Relaxed point defects in SrCu2O2 (I41/amd)

Each is one defect in a periodic cell, named by the atoms that it adds and removes. Nearby atoms may have rearranged, and its site needn't be the most stable one. Unless it was free, the lattice is the bulk crystal's, which may come from another functional.

One O vacancy (Cu20O19Sr10, charge +1, atomic moments summing to 0.7 μB), loosely relaxed in r2SCAN:
49
Lattice="0 0 9.7951 -8.1891 -2.7297 4.8975 2.7297 -8.1891 4.8975" pbc="T T T"
Sr 0.025 -1.355 1.23
Cu 1.351 -4.111 2.474
Sr -2.7 -1.325 3.667
O 0.009 -1.289 3.72
Cu 0.004 -2.739 4.84
Cu -0.005 -5.427 4.879
Cu -5.453 -2.773 4.87
Cu 0.003 -0.126 5.257
O -2.74 -6.84 6.133
O -5.461 -4.141 6.104
Sr -2.738 -4.078 6.126
O 0.001 -4.062 6.12
O -2.725 -1.299 6.105
Cu -4.112 -6.861 7.35
Cu 1.36 -6.8 7.327
Cu -1.308 -1.224 7.263
Cu -1.372 -6.787 7.358
O 0.013 -1.279 8.545
O -2.741 -9.569 8.56
O -5.466 -6.848 8.595
O 0.006 -6.776 8.568
Sr -5.469 -4.07 8.559
O -2.718 -4.085 8.557
Sr 0.027 -4.079 8.583
Cu -2.765 -8.203 9.796
Cu -2.765 -5.467 9.766
Cu -2.692 -2.72 9.777
O -5.456 -9.573 10.999
O -2.799 -6.821 11.018
Sr -0.179 -6.772 11.002
O -5.443 -4.053 11.006
O -0.011 -4.098 11.037
O -2.672 -1.342 10.996
Sr -5.467 -6.802 11.059
Cu -4.081 -9.55 12.228
Cu -1.344 -9.524 12.245
Cu -6.868 -3.97 12.152
Cu -4.106 -4.065 12.266
Cu -1.359 -4.067 12.29
O 0.024 -6.794 13.439
O -2.716 -9.54 13.46
Sr -2.785 -6.819 13.492
O -2.743 -4.06 13.491
O -5.471 -6.981 13.561
Cu -5.461 -8.735 14.346
Cu 0.039 -8.161 14.663
Cu -5.458 -5.613 14.788
Sr -2.553 -9.513 15.902
Sr -5.452 -9.518 18.385

One Sr vacancy (Cu20O20Sr9, charge -2), relaxed in r2SCAN:
49
Lattice="0 0 9.7951 -8.1891 -2.7297 4.8975 2.7297 -8.1891 4.8975" pbc="T T T"
Sr -0.043 -1.486 1.211
Sr -2.733 -1.37 3.667
O -0.02 -1.416 3.711
Cu -0.05 -5.484 4.918
Cu -0.115 -2.789 4.93
Cu -5.503 -2.653 4.993
O -2.653 -6.753 5.996
Sr -2.852 -4.056 6.129
O -0.401 -4.146 6.114
O -2.729 -1.373 6.148
O -5.543 -4.015 6.241
Cu -4.099 -6.791 7.129
Cu -1.292 -6.784 7.248
Cu 1.414 -6.944 7.309
Cu -1.366 -1.442 7.407
O -5.459 -6.823 8.36
Sr 0.257 -4.169 8.411
O 0.042 -6.846 8.531
O -2.708 -9.51 8.606
O -2.968 -4.142 8.554
O 0.04 -1.61 8.581
Sr -5.392 -9.292 8.724
Sr -5.532 -4.361 8.724
Cu -2.804 -2.738 9.73
Cu -2.614 -8.138 9.829
Cu -2.68 -5.445 9.813
Cu -8.151 -2.81 9.889
O -0.083 -4.177 10.898
O -5.417 -9.953 11.023
Sr 0.122 -6.865 11.034
O -2.336 -6.779 11.013
O -5.512 -3.7 11.02
O -2.736 -1.371 10.984
Cu 1.364 -4.133 12.033
Cu -1.445 -4.137 12.147
Cu -4.077 -9.604 12.217
Cu -6.846 -4.047 12.22
Cu -4.155 -3.98 12.204
Cu -1.369 -9.485 12.293
Sr -3.003 -6.758 13.312
O -2.781 -4.072 13.425
O -2.77 -9.312 13.472
O 0.248 -6.789 13.456
O -5.464 -6.826 13.677
Cu 0.072 -8.195 14.627
Cu -5.427 -8.188 14.905
Cu -5.5 -5.461 14.902
Sr -2.691 -9.432 15.898
O -5.388 -9.637 16.036

One interstitial O atom (Cu20O21Sr10, charge -2), loosely relaxed in r2SCAN:
51
Lattice="0 0 9.7951 -8.1891 -2.7297 4.8975 2.7297 -8.1891 4.8975" pbc="T T T"
Sr 0.072 -1.439 1.309
Sr -2.803 -1.407 3.659
O 0.024 -1.423 3.732
Cu -0.135 -5.506 4.779
Cu -0.092 -2.791 4.934
Cu -5.466 -2.742 4.978
O -2.764 -6.61 6.029
O -0.273 -4.202 6.107
Sr -2.858 -4.062 6.137
O -2.665 -1.437 6.134
O -5.478 -4.108 6.241
Cu -4.161 -6.833 7.22
Cu -1.395 -6.748 7.283
Cu 1.43 -7.017 7.403
Cu -1.364 -1.451 7.436
O -5.437 -7.062 8.543
O -0.013 -6.899 8.502
O -2.735 -9.566 8.61
Sr -0.144 -4.168 8.621
O -2.726 -4.132 8.625
O 0.035 -1.569 8.634
Sr -5.277 -4.447 8.928
Cu -2.558 -8.219 9.845
Cu -8.017 -2.739 9.807
Cu -2.731 -2.731 9.835
Cu -2.601 -5.522 9.956
O -5.415 -9.801 11.031
Sr -5.877 -7.241 11.022
O -2.006 -6.979 11.04
Sr 0.297 -6.884 10.984
O -4.353 -5.629 11.001
O -5.762 -3.319 10.966
O -2.653 -1.297 11
O -0.015 -4.063 11.06
Cu -4.227 -3.887 12.023
Cu -4.013 -9.545 12.209
Cu -1.331 -9.405 12.245
Cu -1.447 -4.067 12.222
Cu -6.907 -4.004 12.196
Cu 1.329 -4.181 12.296
Sr -3.121 -6.542 13.097
O -2.72 -9.103 13.41
O 0.366 -6.813 13.406
O -2.859 -3.953 13.411
O -5.728 -6.796 13.493
Cu 0.152 -8.198 14.581
Cu -5.475 -8.172 14.663
Cu -5.576 -5.501 14.815
Sr -2.615 -9.215 15.818
O -5.285 -9.501 15.898
Sr -5.275 -9.645 18.338

One interstitial O atom (Cu20O21Sr10, charge -1, atomic moments summing to 1 μB), relaxed in r2SCAN:
51
Lattice="0 0 9.7951 -8.1891 -2.7297 4.8975 2.7297 -8.1891 4.8975" pbc="T T T"
Sr 0.057 -1.406 1.313
Cu 1.347 -4.138 2.503
Sr -2.738 -1.373 3.658
O 0.013 -1.409 3.731
Cu -0.064 -5.498 4.85
Cu -5.469 -2.816 4.923
Cu -0.042 -2.765 4.955
O -2.741 -6.642 6.002
O -0.156 -4.17 6.14
Sr -2.791 -4.063 6.128
O -2.688 -1.447 6.121
O -5.461 -4.11 6.255
Cu -4.128 -6.797 7.22
Cu -1.388 -6.749 7.276
Cu 1.404 -6.942 7.402
Cu -1.442 -1.448 7.475
O -2.749 -9.678 8.526
O -5.408 -6.953 8.548
O -0.029 -6.847 8.525
O -2.674 -4.193 8.624
Sr -0.063 -4.129 8.624
O -0.049 -1.54 8.675
Sr -5.289 -4.307 8.846
Cu -2.569 -8.367 9.785
Cu -2.61 -5.695 9.82
Cu -2.703 -2.753 9.794
Cu -8.078 -2.708 9.783
O -5.45 -9.721 11.022
Sr -5.725 -7.102 11.016
O -2.097 -7.098 10.964
Sr 0.251 -6.871 11.004
O -4.122 -5.424 11.014
O -5.819 -3.413 11.015
O -2.71 -1.352 10.995
O -0.031 -4.099 11.083
Cu -4.056 -9.548 12.217
Cu -1.355 -9.477 12.231
Cu -7.038 -4.005 12.206
Cu -4.393 -3.909 12.174
Cu -1.438 -4.046 12.268
Sr -2.95 -6.598 13.162
O -2.729 -9.222 13.42
O 0.242 -6.819 13.427
O -2.89 -3.951 13.406
O -5.597 -6.759 13.469
Cu -5.454 -8.161 14.635
Cu 0.083 -8.212 14.611
Cu -5.51 -5.496 14.822
Sr -2.663 -9.259 15.824
O -5.349 -9.489 15.889
Sr -5.343 -9.598 18.342

One interstitial Sr atom (Cu20O20Sr11, charge +2), relaxed in r2SCAN:
51
Lattice="0 0 9.7951 -8.1891 -2.7297 4.8975 2.7297 -8.1891 4.8975" pbc="T T T"
Sr -0.061 -1.375 1.205
Cu -0.844 -4.106 3.254
Sr -2.777 -1.361 3.625
O -0.068 -1.404 3.691
Cu -0.041 -0.032 4.919
Cu -0.004 -5.514 5.038
Cu -5.506 -2.729 5.038
Cu -0.004 -2.678 5.031
O -2.737 -6.983 6.036
O -2.778 -1.285 6.027
Sr -2.75 -4.115 6.118
O -5.602 -4.144 6.208
O 0.077 -4.094 6.204
Cu -4.158 -6.886 7.201
Cu -1.314 -6.868 7.202
Cu -1.362 -1.361 7.199
Cu 1.328 -6.84 7.323
O -5.482 -6.839 8.476
O -0.045 -6.792 8.548
O -0.031 -1.394 8.467
Sr -5.519 -4.144 8.605
O -2.762 -4.113 8.553
Sr 0.014 -4.097 8.601
O -2.745 -9.594 8.66
Cu -2.744 -6.023 8.969
Cu -2.768 -2.201 8.984
Cu -2.743 -8.258 9.947
O -2.738 -6.658 10.9
O -2.79 -1.589 10.908
O -5.481 -9.596 11.012
Sr -5.454 -6.868 11.002
Sr -0.013 -6.815 11.035
Sr -2.749 -4.12 11.014
O -5.287 -4.164 11.124
O -0.223 -4.101 11.122
Cu -1.466 -9.558 12.093
Cu -6.897 -4.138 12.058
Cu -4.11 -9.599 12.234
Cu -4.673 -4.149 13.049
O -2.727 -9.622 13.447
Sr -2.729 -6.892 13.428
O -5.43 -6.827 13.486
O -2.759 -4.114 13.474
O -0.031 -6.845 13.565
Cu -5.473 -8.208 14.701
Cu -5.5 -5.566 14.841
Cu -0.048 -8.167 14.872
O -5.493 -9.574 15.927
Sr -2.772 -9.614 15.931
Cu -6.814 -6.833 16.977
Sr -5.492 -9.586 18.366

One interstitial Cu atom (Cu21O20Sr10, charge +1), loosely relaxed in r2SCAN:
51
Lattice="0 0 9.7951 -8.1891 -2.7297 4.8975 2.7297 -8.1891 4.8975" pbc="T T T"
Sr -0.052 -1.356 1.196
Sr -2.733 -1.357 3.631
O -0.035 -1.368 3.662
Cu -0.014 -5.349 4.878
Cu -5.467 -2.824 4.881
Cu -0.023 -2.666 4.972
O -2.755 -6.882 6.075
O -2.746 -1.317 6.065
O -5.51 -4.14 6.162
Sr -2.755 -4.1 6.206
O -0.027 -4.049 6.174
Cu -4.114 -6.828 7.313
Cu -1.367 -6.814 7.285
Cu 1.346 -6.804 7.304
Cu -4.107 -1.378 7.298
Cu -1.37 -1.353 7.283
O -2.714 -9.667 8.531
O -5.482 -6.811 8.541
O -0.019 -6.769 8.539
O -0.011 -1.365 8.522
Sr -5.575 -4.119 8.567
Sr 0.004 -4.088 8.594
O -2.713 -4.093 8.664
Cu -2.696 -5.947 9.297
Cu -2.707 -2.231 9.293
Cu 2.713 -8.183 9.782
Cu -2.729 -8.395 9.864
Cu -3.294 -4.085 10.616
O -5.466 -9.565 10.981
Sr -5.43 -6.858 11.004
O -2.719 -6.925 10.959
Sr -0.019 -6.802 10.987
O -0.089 -4.075 11.04
O -2.739 -1.261 10.961
O -5.33 -4.127 11.071
Cu -4.083 -9.576 12.194
Cu -6.823 -4.107 12.19
Cu 1.316 -4.09 12.23
Cu -1.421 -4.083 12.292
Cu -4.309 -4.116 12.702
O -2.729 -9.612 13.442
O -5.422 -6.816 13.44
Sr -2.719 -6.838 13.429
O -0.009 -6.706 13.433
O -2.686 -4.089 13.61
Cu -5.457 -8.192 14.656
Cu -5.455 -5.489 14.711
Cu -0.003 -7.972 14.774
O -5.464 -9.544 15.895
Sr -2.707 -9.545 15.886
Sr -5.48 -9.558 18.323

O in place of one Sr atom (Cu20O21Sr9, charge -2), loosely relaxed in r2SCAN:
50
Lattice="0 0 9.7951 -8.1891 -2.7297 4.8975 2.7297 -8.1891 4.8975" pbc="T T T"
Sr -0.089 -1.509 1.187
O -0.04 -1.46 3.686
Sr -2.735 -1.372 3.654
Cu -0.086 -5.537 4.898
Cu -0.133 -2.858 4.876
Cu -5.522 -2.528 5.012
Cu 0.033 -0.185 5.024
O -2.685 -6.748 5.974
O -0.451 -4.191 6.074
Sr -2.866 -4.039 6.1
O -2.741 -1.374 6.146
O -5.552 -3.865 6.281
Cu -4.108 -6.781 7.123
Cu -1.309 -6.778 7.226
Cu 1.407 -6.945 7.256
Cu -1.373 -1.475 7.409
O -5.468 -6.785 8.343
Sr 0.288 -4.204 8.339
O 0.045 -6.862 8.497
O -3.013 -4.127 8.515
O -2.708 -9.442 8.576
O 0.042 -1.692 8.573
Sr -5.399 -9.24 8.739
Sr -5.553 -4.334 8.724
Cu -2.814 -2.723 9.685
Cu -2.611 -8.063 9.784
Cu -2.668 -5.402 9.781
O -0.061 -4.205 10.872
O -5.412 -9.998 10.993
Sr 0.123 -6.899 11.02
O -2.303 -6.728 10.981
O -5.537 -3.671 11.01
O -2.743 -1.382 10.97
Cu 1.36 -4.128 12.023
Cu -1.44 -4.17 12.116
Cu -4.09 -9.609 12.204
Cu -6.841 -4.056 12.236
Cu -4.181 -3.994 12.184
Cu -1.368 -9.482 12.318
O -5.478 -6.949 12.487
Sr -3.062 -6.772 13.242
O 0.265 -6.813 13.429
O -2.792 -4.097 13.385
O -2.794 -9.304 13.472
O -5.478 -6.83 14.004
Cu 0.066 -8.219 14.595
Cu -5.532 -5.232 14.891
Cu -5.427 -8.333 15.052
Sr -2.66 -9.428 15.886
O -5.393 -9.794 16.117

O in place of one Sr atom (Cu20O21Sr9, charge -3, atomic moments summing to 0.8 μB), loosely relaxed in r2SCAN:
50
Lattice="0 0 9.7951 -8.1891 -2.7297 4.8975 2.7297 -8.1891 4.8975" pbc="T T T"
Sr -2.736 -1.368 3.649
O -0.073 -1.446 3.687
Cu -0.17 -2.875 4.84
Cu -0.082 -5.551 4.866
Cu -5.51 -2.539 5.037
Cu 0.023 -0.202 5.063
O -2.674 -6.704 6.037
O -0.481 -4.211 6.04
Sr -2.885 -4.054 6.108
O -2.737 -1.371 6.135
O -5.561 -3.829 6.357
Cu 1.436 -7.019 7.225
Cu -4.059 -6.759 7.252
Cu -1.276 -6.752 7.252
Cu -1.373 -1.495 7.402
Sr 0.549 -4.21 8.233
O -5.467 -6.8 8.436
O 0.102 -6.873 8.488
O -3.109 -4.114 8.512
O 0.06 -1.737 8.536
O -2.677 -9.471 8.575
Sr -5.355 -9.238 8.776
Sr -5.595 -4.364 8.756
Cu -2.577 -8.057 9.747
Cu -2.67 -5.389 9.746
Cu -2.858 -2.72 9.673
O -2.27 -6.714 10.937
O -0.079 -4.237 10.948
Sr -0.096 -1.606 10.948
O -5.39 -10.127 10.97
Sr 0.14 -6.869 11.02
O -5.561 -3.548 10.979
O -2.745 -1.384 10.961
O -5.465 -6.939 11.89
Cu -4.201 -3.91 12.134
Cu -4.078 -9.631 12.159
Cu -1.479 -4.191 12.158
Cu 1.309 -4.147 12.157
Cu -6.868 -4.014 12.179
Cu -1.383 -9.436 12.283
Sr -3.299 -6.74 13.13
O -2.81 -9.219 13.428
O 0.355 -6.826 13.427
O -2.86 -4.06 13.385
O -5.464 -6.836 14.185
Cu 0.104 -8.225 14.584
Cu -5.422 -8.281 15.236
Cu -5.517 -5.376 15.219
Sr -2.658 -9.323 15.844
O -5.389 -9.826 16.178

O in place of one Cu atom (Cu19O21Sr10, charge -1), relaxed in r2SCAN:
50
Lattice="0 0 9.7951 -8.1891 -2.7297 4.8975 2.7297 -8.1891 4.8975" pbc="T T T"
Sr 0.003 -1.461 1.15
Cu 1.335 -4.005 2.499
O 0.144 -2.335 3.354
Sr -2.237 -1.271 3.723
Cu -0.02 -3.308 4.818
Cu -5.485 -2.657 4.958
Cu -0.008 -5.79 5.22
O -2.737 -1.381 6.118
O -2.728 -6.802 6.184
Sr -2.815 -4.076 6.206
O -5.491 -4.044 6.171
O -0.214 -4.301 6.3
Cu 1.423 -6.791 7.32
Cu -1.367 -6.847 7.438
Cu -4.09 -6.732 7.43
Cu -1.414 -1.397 7.387
O 2.708 -8.171 7.966
O -2.856 -9.514 8.61
O 0.052 -6.87 8.608
O -5.471 -6.631 8.625
O -2.602 -4.081 8.608
Sr 0.048 -4.144 8.62
Sr -5.89 -3.884 8.624
O -0.018 -1.385 8.559
Cu -2.658 -5.467 9.804
Cu -2.7 -8.176 9.859
Cu -2.737 -2.806 9.911
O -5.503 -9.001 10.962
Sr -5.323 -6.574 11.039
O 0.002 -4.28 11.017
O -5.478 -3.91 11.047
Sr 0.184 -6.85 11.059
O -2.674 -6.796 11.08
O -2.744 -1.424 11.123
Cu -1.438 -9.515 12.19
Cu -4.224 -9.448 12.25
Cu -1.434 -4.159 12.179
Cu -6.826 -4.04 12.278
Cu -4.119 -3.962 12.317
O -2.769 -9.454 13.461
O 0.032 -6.927 13.535
O -5.411 -6.764 13.488
Sr -2.678 -6.794 13.515
O -2.727 -4.097 13.515
Cu 0.014 -8.328 14.717
Cu -5.45 -5.375 14.69
Cu -5.424 -8.049 14.815
Sr -2.832 -9.477 15.972
O -5.434 -9.354 16.058
Sr -5.47 -9.483 18.406

O in place of one Cu atom (Cu19O21Sr10, charge -3), loosely relaxed in r2SCAN:
50
Lattice="0 0 9.7951 -8.1891 -2.7297 4.8975 2.7297 -8.1891 4.8975" pbc="T T T"
Sr -0.025 -1.549 1.167
O 0.01 -2.487 3.365
Sr -2.037 -1.138 3.735
Cu -0.082 -3.397 4.867
Cu -5.554 -2.667 5.026
Cu -0.038 -5.845 5.257
O -2.742 -1.365 6.105
O -2.702 -6.839 6.17
O -5.523 -4.08 6.217
Sr -2.88 -4.054 6.218
O -0.42 -4.352 6.332
Cu 1.41 -6.691 7.209
Cu -1.316 -6.836 7.417
Cu -4.057 -6.719 7.418
Cu -1.407 -1.394 7.369
O -2.959 -9.564 8.633
O 0.093 -6.802 8.614
O -5.467 -6.617 8.569
Sr 0.146 -4.175 8.58
O -2.488 -4.033 8.603
Sr -6.181 -3.82 8.634
O -0.01 -1.374 8.551
Cu -2.578 -5.469 9.731
Cu -2.704 -8.222 9.879
Cu -2.74 -2.825 9.949
O -5.462 -8.835 10.874
O -2.577 -6.773 11.035
Sr -5.223 -6.516 10.974
O -0.029 -4.324 10.975
O -5.474 -3.869 11.031
Sr 0.14 -6.828 11.057
O -2.793 -1.456 11.183
Cu -4.109 -9.378 12.113
Cu -1.446 -9.519 12.189
Cu -1.423 -4.176 12.228
Cu -6.843 -4.019 12.24
Cu -4.115 -3.955 12.313
O -5.449 -10.871 12.707
O -2.749 -9.437 13.491
O 0.027 -6.979 13.538
O -5.367 -6.765 13.494
Sr -2.683 -6.824 13.495
O -2.771 -4.208 13.533
Cu 0.016 -8.353 14.769
Cu -5.397 -8.098 14.806
Cu -5.447 -5.435 14.761
O -5.398 -9.467 16
Sr -2.792 -9.467 16.004
Cu -6.745 -6.807 17.013
Sr -5.522 -9.445 18.394

O in place of one Cu atom (Cu19O21Sr10, charge -2, atomic moments summing to 1 μB), loosely relaxed in r2SCAN:
50
Lattice="0 0 9.7951 -8.1891 -2.7297 4.8975 2.7297 -8.1891 4.8975" pbc="T T T"
Sr -0.002 -1.476 1.173
O 0.062 -2.399 3.355
Sr -2.149 -1.225 3.739
Cu -0.041 -3.343 4.845
Cu -5.505 -2.656 4.98
Cu -0.023 -5.815 5.231
O -2.722 -1.378 6.123
O -2.724 -6.806 6.173
Sr -2.828 -4.073 6.212
O -5.498 -4.041 6.198
O -0.257 -4.329 6.324
Cu -6.836 -6.784 7.35
Cu 1.419 -6.741 7.282
Cu -1.356 -6.846 7.427
Cu -4.089 -6.722 7.419
Cu -1.396 -1.397 7.393
O -2.895 -9.529 8.615
O 0.058 -6.836 8.609
O -5.47 -6.647 8.613
O -2.564 -4.058 8.606
Sr 0.077 -4.146 8.63
Sr -6.029 -3.873 8.638
O -0.008 -1.384 8.576
Cu -2.704 -8.179 9.85
Cu -2.645 -5.458 9.785
Cu -2.731 -2.807 9.927
O -5.479 -8.95 10.927
Sr -5.31 -6.556 11.019
O -0.024 -4.323 11.004
O -5.483 -3.893 11.043
O -2.661 -6.788 11.063
Sr 0.177 -6.837 11.058
O -2.746 -1.433 11.151
Cu -1.414 -9.52 12.207
Cu -4.178 -9.409 12.214
Cu -1.448 -4.168 12.192
Cu -6.828 -4.025 12.281
Cu -4.124 -3.957 12.317
O -5.466 -10.858 12.826
O -2.746 -9.44 13.475
O 0.025 -6.952 13.537
O -5.4 -6.754 13.501
Sr -2.679 -6.794 13.501
O -2.752 -4.122 13.527
Cu 0.02 -8.34 14.738
Cu -5.447 -5.383 14.728
Cu -5.408 -8.073 14.81
Sr -2.813 -9.469 15.982
O -5.399 -9.422 16.017
Sr -5.491 -9.434 18.385

Sr in place of one O atom (Cu20O19Sr11, charge +2), loosely relaxed in r2SCAN:
50
Lattice="0 0 9.7951 -8.1891 -2.7297 4.8975 2.7297 -8.1891 4.8975" pbc="T T T"
Sr -0.001 -1.31 1.243
Sr -2.749 -1.335 3.721
O -0.007 -1.276 3.689
Cu 0.017 -3.214 4.05
Cu -0.011 -5.454 5.035
Cu -5.441 -2.627 5.046
O 0.007 -3.863 5.996
O -2.765 -6.802 6.106
Sr -2.717 -4.083 6.107
Sr 0.001 -1.385 6.123
O -5.371 -4.049 6.214
O -2.533 -1.366 6.233
Cu 1.248 -6.783 7.235
Cu -4.196 -6.843 7.255
Cu -1.433 -6.805 7.362
Cu -1.914 -1.314 8.157
O -5.515 -6.772 8.549
Sr 0.04 -4.133 8.544
O -2.788 -9.554 8.587
O -0.046 -6.823 8.555
Sr -5.447 -4.04 8.618
O -2.702 -4.045 8.586
O -0.011 -1.269 8.588
Cu -2.779 -8.175 9.804
Cu -2.763 -5.415 9.807
Cu -2.733 -2.773 9.928
O -0.022 -4.196 10.936
O -5.502 -9.465 10.98
O -2.791 -6.795 11.019
Sr -0.133 -6.812 11.031
Sr -5.465 -6.78 11.058
O -5.668 -4.046 11.133
O -2.796 -1.355 11.106
Cu -4.061 -9.511 12.131
Cu -1.4 -9.549 12.075
Cu -1.424 -4.078 12.112
Cu -4.067 -4.046 12.08
Cu -6.284 -4.058 13.069
O -2.709 -9.522 13.375
O -2.745 -4.035 13.382
Sr -2.81 -6.82 13.471
O -5.507 -6.792 13.571
O -0.013 -6.799 13.557
Cu -5.475 -10.263 14.042
Cu -5.463 -5.481 14.849
Cu -0.018 -8.106 14.851
Cu -5.486 -8.159 15.022
Sr -2.678 -9.501 15.89
Cu -6.774 -6.868 16.984
Sr -5.495 -9.484 18.382

Sr in place of one O atom (Cu20O19Sr11, charge +4), loosely relaxed in r2SCAN:
50
Lattice="0 0 9.7951 -8.1891 -2.7297 4.8975 2.7297 -8.1891 4.8975" pbc="T T T"
Sr -0.008 -1.317 1.26
Sr -2.751 -1.352 3.738
O 0.007 -1.239 3.736
Cu 0.004 -3.205 4.017
Cu -0.006 -5.431 5.012
Cu -5.43 -2.631 5.093
O -0.002 -3.835 5.962
O -2.751 -6.876 6.126
Sr -2.7 -4.111 6.116
Sr -0.005 -1.384 6.13
O -5.336 -4.093 6.21
O -2.535 -1.327 6.268
Cu -4.205 -6.918 7.221
Cu 1.219 -6.759 7.22
Cu -1.431 -6.826 7.396
Cu -1.952 -1.293 8.152
O -5.513 -6.806 8.508
Sr 0.008 -4.123 8.531
O -2.794 -9.581 8.61
O -0.03 -6.811 8.574
Sr -5.43 -4.044 8.616
O -2.707 -4.048 8.607
O -0.036 -1.262 8.585
Cu -2.77 -8.197 9.821
Cu -2.751 -5.413 9.832
Cu -2.722 -2.767 9.932
O -0.018 -4.203 10.937
O -5.523 -9.444 10.982
Sr -5.469 -6.769 11.045
O -2.785 -6.808 11.022
Sr -0.175 -6.82 11.037
O -2.76 -1.352 11.113
O -5.673 -4.02 11.166
Cu -1.433 -9.565 12.059
Cu -4.032 -9.501 12.056
Cu -4.076 -4.071 12.114
Cu -1.431 -4.088 12.102
Cu -6.314 -3.969 13.072
O -2.742 -9.544 13.367
O -2.735 -4.055 13.389
Sr -2.779 -6.828 13.482
O -5.513 -6.828 13.575
O -0.004 -6.801 13.568
Cu -5.453 -10.208 13.903
Cu -5.459 -5.444 14.777
Cu -0.012 -8.106 14.855
Cu -5.478 -8.024 15.041
Sr -2.615 -9.522 15.9
Cu -6.792 -6.908 16.985
Sr -5.499 -9.502 18.423

Sr in place of one O atom (Cu20O19Sr11, charge +3, atomic moments summing to 0.8 μB), loosely relaxed in r2SCAN:
50
Lattice="0 0 9.7951 -8.1891 -2.7297 4.8975 2.7297 -8.1891 4.8975" pbc="T T T"
Sr -0.007 -1.312 1.251
Sr -2.753 -1.344 3.73
O -0.005 -1.256 3.717
Cu 0.012 -3.212 4.032
Cu -0.007 -5.444 5.031
Cu -5.442 -2.634 5.062
O 0.002 -3.848 5.981
O -2.75 -6.835 6.118
Sr -2.711 -4.097 6.111
Sr -0.009 -1.393 6.132
O -5.36 -4.072 6.211
O -2.538 -1.344 6.249
Cu -4.193 -6.877 7.242
Cu 1.241 -6.768 7.225
Cu -1.42 -6.815 7.38
Cu -1.941 -1.3 8.15
O -5.512 -6.789 8.527
Sr 0.015 -4.125 8.535
O -2.796 -9.568 8.595
O -0.025 -6.817 8.567
Sr -5.432 -4.039 8.615
O -2.706 -4.045 8.593
O -0.03 -1.266 8.588
Cu -2.778 -8.185 9.808
Cu -2.759 -5.415 9.814
Cu -2.729 -2.77 9.928
O -0.018 -4.207 10.936
O -5.501 -9.453 10.984
Sr -5.466 -6.773 11.048
O -2.789 -6.801 11.019
Sr -0.165 -6.82 11.034
O -5.674 -4.036 11.146
O -2.778 -1.353 11.108
Cu -1.426 -9.557 12.062
Cu -4.044 -9.493 12.111
Cu -4.077 -4.059 12.097
Cu -1.427 -4.082 12.105
Cu -6.31 -4.015 13.064
O -2.719 -9.527 13.381
O -2.742 -4.044 13.382
Sr -2.788 -6.816 13.481
O -5.509 -6.823 13.581
O -0.004 -6.798 13.563
Cu -5.461 -10.235 13.967
Cu -5.467 -5.468 14.818
Cu -0.012 -8.105 14.853
Cu -5.471 -8.103 15.015
Sr -2.633 -9.509 15.896
Cu -6.781 -6.889 16.984
Sr -5.501 -9.49 18.413

Sr in place of one O atom (Cu20O19Sr11, charge +1, atomic moments summing to 0.7 μB), loosely relaxed in r2SCAN:
50
Lattice="0 0 9.7951 -8.1891 -2.7297 4.8975 2.7297 -8.1891 4.8975" pbc="T T T"
Sr -0.001 -1.316 1.238
Sr -2.745 -1.33 3.715
O -0.021 -1.275 3.689
Cu 0.019 -3.223 4.029
Cu -0.007 -5.436 5.045
Cu -5.439 -2.638 5.048
O 0.01 -3.855 6.031
O -2.749 -6.802 6.099
Sr -2.712 -4.088 6.106
Sr 0 -1.38 6.126
O -5.359 -4.074 6.212
O -2.518 -1.376 6.198
Cu -4.201 -6.84 7.25
Cu 1.247 -6.788 7.233
Cu -1.423 -6.799 7.36
Cu -1.921 -1.303 8.157
Sr 0.05 -4.139 8.548
O -2.778 -9.552 8.59
O -0.046 -6.821 8.566
O -5.504 -6.72 8.582
Sr -5.45 -4.042 8.609
O -2.696 -4.046 8.582
O -0.01 -1.26 8.582
Cu -2.774 -8.177 9.81
Cu -2.76 -5.415 9.809
Cu -2.733 -2.77 9.926
O -0.038 -4.215 10.929
O -5.507 -9.472 10.961
O -2.79 -6.796 11.028
Sr -0.119 -6.805 11.04
Sr -5.472 -6.778 11.064
O -5.683 -4.046 11.104
O -2.819 -1.353 11.112
Cu -4.055 -9.515 12.11
Cu -1.384 -9.547 12.053
Cu -1.446 -4.075 12.104
Cu -4.085 -4.05 12.069
Cu -6.277 -4.078 13.079
O -2.694 -9.514 13.355
O -2.771 -4.039 13.381
Sr -2.825 -6.823 13.472
O -5.506 -6.84 13.572
O -0.016 -6.78 13.566
Cu -5.467 -10.225 14.036
Cu -5.471 -5.521 14.849
Cu -0.021 -8.097 14.856
Cu -5.485 -8.161 15.12
Sr -2.69 -9.5 15.888
Cu -6.761 -6.869 16.981
Sr -5.493 -9.462 18.373

Sr in place of one Cu atom (Cu19O20Sr11, charge +1), loosely relaxed in r2SCAN:
50
Lattice="0 0 9.7951 -8.1891 -2.7297 4.8975 2.7297 -8.1891 4.8975" pbc="T T T"
Sr 0.023 -1.419 1.226
Cu 1.34 -4.09 2.485
O -0.354 -1.658 3.537
Sr -2.797 -1.416 3.708
Cu -0.053 -3.043 4.667
Cu -5.475 -2.654 4.93
Cu -0.002 -5.597 4.986
O -2.642 -6.755 6.143
O 0.066 -4.164 6.134
Sr -2.639 -4.069 6.071
O -5.375 -4.02 6.14
O -2.754 -1.326 6.212
Cu -4.08 -6.843 7.29
Cu 1.359 -6.845 7.299
Cu -1.315 -6.8 7.434
Cu -4.11 -1.406 7.491
Cu -1.414 -1.371 7.462
O -2.766 -9.535 8.539
Sr -5.159 -4.264 8.517
O 0.096 -6.934 8.619
O -5.418 -6.815 8.565
O -2.609 -4.147 8.552
Sr 0.05 -4.111 8.579
O 0.008 -1.439 8.609
Sr -7.717 -2.689 9.748
Cu -2.768 -8.165 9.767
Cu -2.697 -5.463 9.848
Cu -2.67 -2.787 9.807
O -5.645 -3.817 10.913
O -5.48 -9.474 10.978
Sr -5.504 -6.852 11.019
O -2.825 -6.848 11.041
O -0.022 -4.103 11.02
O -2.695 -1.395 11.017
Sr -0.078 -6.788 11.073
Cu -3.991 -9.595 12.037
Cu -4.16 -4.025 12.042
Cu -1.449 -4.09 12.188
Cu -6.77 -4.043 12.358
O -2.871 -4.133 13.378
O -2.879 -9.799 13.506
O -0.095 -6.873 13.476
O -5.434 -6.726 13.461
Sr -2.799 -6.741 13.464
Cu 0.019 -8.289 14.608
Cu -5.426 -5.313 14.635
Cu -5.536 -7.857 14.923
Sr -2.474 -9.357 15.942
O -5.765 -9.248 16.07
Sr -5.452 -9.548 18.372
